Relaxed structures: K2Te5

In K2Te5, one Te atom in 20 (4-fold site) was replaced by As, Br or Sb. All runs used one cell of 28 atoms, in which the atoms and the lattice relaxed.

K2Te5 (C2/m), relaxed in r2SCAN:
{"group": "C2/m", "cell": {"a": 11.285, "b": 9.076, "c": 5.822, "beta": 114.95}, "sites": [["K", "4i", 0.1849, 0.5, 0.3541], ["Te", "2a", 0, 0, 0], ["Te", "8j", 0.0906, 0.2438, 0.7512]]}

K2Te5 (C2/m), relaxed in PBEsol:
{"group": "C2/m", "cell": {"a": 11.082, "b": 8.895, "c": 5.785, "beta": 116.24}, "sites": [["K", "4i", 0.1885, 0.5, 0.3577], ["Te", "2a", 0, 0, 0], ["Te", "8j", 0.0925, 0.248, 0.7603]]}

K2Te5 (C2/m), relaxed in r2SCAN+D4:
{"group": "C2/m", "cell": {"a": 11.213, "b": 8.98, "c": 5.787, "beta": 115.05}, "sites": [["K", "4i", 0.1855, 0.5, 0.3534], ["Te", "2a", 0, 0, 0], ["Te", "8j", 0.0915, 0.2464, 0.7527]]}

As substituting for Te (4-fold site) in K2Te5 (C2/m), 1 in 20, relaxed in r2SCAN:
{"group": "C2/m", "cell": {"a": 11.658, "b": 17.809, "c": 11.355, "beta": 115.79}, "sites": [["As", "2a", 0, 0, 0], ["K", "4i", 0.1732, 0, 0.6833], ["K", "4i", 0.1931, 0.5, 0.6995], ["K", "8j", 0.1804, 0.2504, 0.1863], ["Te", "2b", 0, 0.5, 0], ["Te", "4h", 0, 0.252, 0.5], ["Te", "8j", 0.1195, 0.1151, 0.9144], ["Te", "8j", 0.1225, 0.1286, 0.4065], ["Te", "8j", 0.1249, 0.3757, 0.9119], ["Te", "8j", 0.1249, 0.3742, 0.4082]]}

As substituting for Te (4-fold site) in K2Te5 (C2/m), 1 in 20, relaxed in PBEsol:
{"group": "C2/m", "cell": {"a": 11.579, "b": 17.68, "c": 11.101, "beta": 117.42}, "sites": [["As", "2a", 0, 0, 0], ["K", "4i", 0.1772, 0, 0.6884], ["K", "4i", 0.1933, 0.5, 0.7034], ["K", "8j", 0.1822, 0.2487, 0.1907], ["Te", "2b", 0, 0.5, 0], ["Te", "4h", 0, 0.2522, 0.5], ["Te", "8j", 0.1129, 0.116, 0.9124], ["Te", "8j", 0.1163, 0.1269, 0.4049], ["Te", "8j", 0.1187, 0.3753, 0.4051], ["Te", "8j", 0.1194, 0.3734, 0.9134]]}

As substituting for Te (4-fold site) in K2Te5 (C2/m), 1 in 20, relaxed in r2SCAN+D4:
{"group": "C2/m", "cell": {"a": 11.603, "b": 17.551, "c": 11.306, "beta": 115.95}, "sites": [["As", "2a", 0, 0, 0], ["K", "4i", 0.1727, 0, 0.6845], ["K", "4i", 0.1926, 0.5, 0.7004], ["K", "8j", 0.1797, 0.2508, 0.1862], ["Te", "2b", 0, 0.5, 0], ["Te", "4h", 0, 0.252, 0.5], ["Te", "8j", 0.1195, 0.1168, 0.9141], ["Te", "8j", 0.1217, 0.1274, 0.4052], ["Te", "8j", 0.1237, 0.3743, 0.9098], ["Te", "8j", 0.1247, 0.3759, 0.4076]]}

Br substituting for Te (4-fold site) in K2Te5 (C2/m), 1 in 20, relaxed in r2SCAN:
28
Lattice="-2.4774 8.8088 5.061 -2.6951 -9.1068 5.4671 11.4742 0.1425 -0.0212" pbc="T T T"
Br 11.456 0.15 -0.009
Te 9.767 2.155 1.183
Te 4.051 -2.153 1.426
K 7.016 -0.099 1.927
K 7.723 4.568 3.232
K 1.858 -0.114 3.366
K 7.433 -4.616 3.734
Te -0.938 1.995 3.847
Te 4.817 6.629 3.84
Te 4.904 2.269 3.896
Te -0.627 -6.125 3.982
Te -1.095 -2.617 4.02
Te 4.748 -2.32 4.102
Te 3.181 4.385 5.148
Te 8.874 -0.002 5.257
Te 3.09 -4.531 5.389
Te 1.523 2.174 6.434
Te 7.366 2.469 6.516
Te 1.368 -2.416 6.641
Te 6.899 5.981 6.553
Te 1.454 -6.775 6.697
Te 7.213 -2.142 6.687
K -1.163 4.47 6.798
K 4.415 -0.033 7.177
K -1.452 -4.715 7.304
K -0.746 -0.046 8.61
Te 2.22 2.007 9.112
Te -3.5 -2.299 9.351

Br substituting for Te (4-fold site) in K2Te5 (C2/m), 1 in 20, relaxed in PBEsol:
28
Lattice="-2.5063 8.6526 5.0318 -2.7211 -8.9123 5.3807 11.2474 0.1366 -0.1918" pbc="T T T"
Br 11.231 0.141 -0.178
Te 3.95 -2.062 1.256
K 6.881 -0.071 1.785
K 7.52 4.476 3.037
K 1.739 -0.099 3.228
K 7.189 -4.517 3.459
Te 4.682 6.532 3.728
Te 4.77 2.196 3.843
Te -0.969 2.008 3.857
Te -0.857 6.643 3.889
Te -0.681 -5.965 3.967
Te -1.141 -2.594 4.009
Te 4.589 -2.233 3.974
Te 8.619 0.011 5.029
Te 3.048 4.319 5.028
Te 2.943 -4.431 5.221
Te 7.131 2.479 6.242
Te 1.403 2.121 6.275
Te 6.671 5.851 6.283
Te 6.844 -6.755 6.361
Te 1.22 -2.309 6.407
Te 6.958 -2.122 6.393
Te 1.309 -6.644 6.522
K -1.2 4.402 6.79
K 4.251 -0.015 7.022
K -1.531 -4.591 7.213
K -0.891 -0.044 8.466
Te 2.037 1.949 8.993

Sb substituting for Te (4-fold site) in K2Te5 (C2/m), 1 in 20, spin-polarized, relaxed in r2SCAN:
{"group": "C2/m", "cell": {"a": 11.716, "b": 18.019, "c": 11.277, "beta": 115.43}, "sites": [["K", "4i", 0.1747, 0, 0.6868], ["K", "4i", 0.18, 0.5, 0.6897], ["K", "8j", 0.1797, 0.2505, 0.1866], ["Sb", "2a", 0, 0, 0], ["Te", "2b", 0, 0.5, 0], ["Te", "4h", 0, 0.25, 0.5], ["Te", "8j", 0.1193, 0.3759, 0.9077], ["Te", "8j", 0.1221, 0.1289, 0.4071], ["Te", "8j", 0.1268, 0.3731, 0.41], ["Te", "8j", 0.1278, 0.1228, 0.9146]]}

Sb substituting for Te (4-fold site) in K2Te5 (C2/m), 1 in 20, spin-polarized, relaxed in PBEsol:
{"group": "C2/m", "cell": {"a": 11.653, "b": 17.725, "c": 11.091, "beta": 117.06}, "sites": [["K", "4i", 0.1766, 0, 0.6888], ["K", "4i", 0.1803, 0.5, 0.6929], ["K", "8j", 0.1821, 0.2496, 0.1907], ["Sb", "2a", 0, 0, 0], ["Te", "2b", 0, 0.5, 0], ["Te", "4h", 0, 0.2503, 0.5], ["Te", "8j", 0.1139, 0.3739, 0.9073], ["Te", "8j", 0.1163, 0.1274, 0.4043], ["Te", "8j", 0.122, 0.3745, 0.4077], ["Te", "8j", 0.1229, 0.1236, 0.9123]]}

Sb substituting for Te (4-fold site) in K2Te5 (C2/m), 1 in 20, spin-polarized, relaxed in r2SCAN+D4:
{"group": "C2/m", "cell": {"a": 11.645, "b": 17.773, "c": 11.24, "beta": 115.63}, "sites": [["K", "4i", 0.1742, 0, 0.6869], ["K", "4i", 0.1798, 0.5, 0.6905], ["K", "8j", 0.1792, 0.25, 0.1877], ["Sb", "2a", 0, 0, 0], ["Te", "2b", 0, 0.5, 0], ["Te", "4h", 0, 0.25, 0.5], ["Te", "8j", 0.1189, 0.3741, 0.9073], ["Te", "8j", 0.1214, 0.1273, 0.4064], ["Te", "8j", 0.1257, 0.3745, 0.4087], ["Te", "8j", 0.1265, 0.1241, 0.913]]}
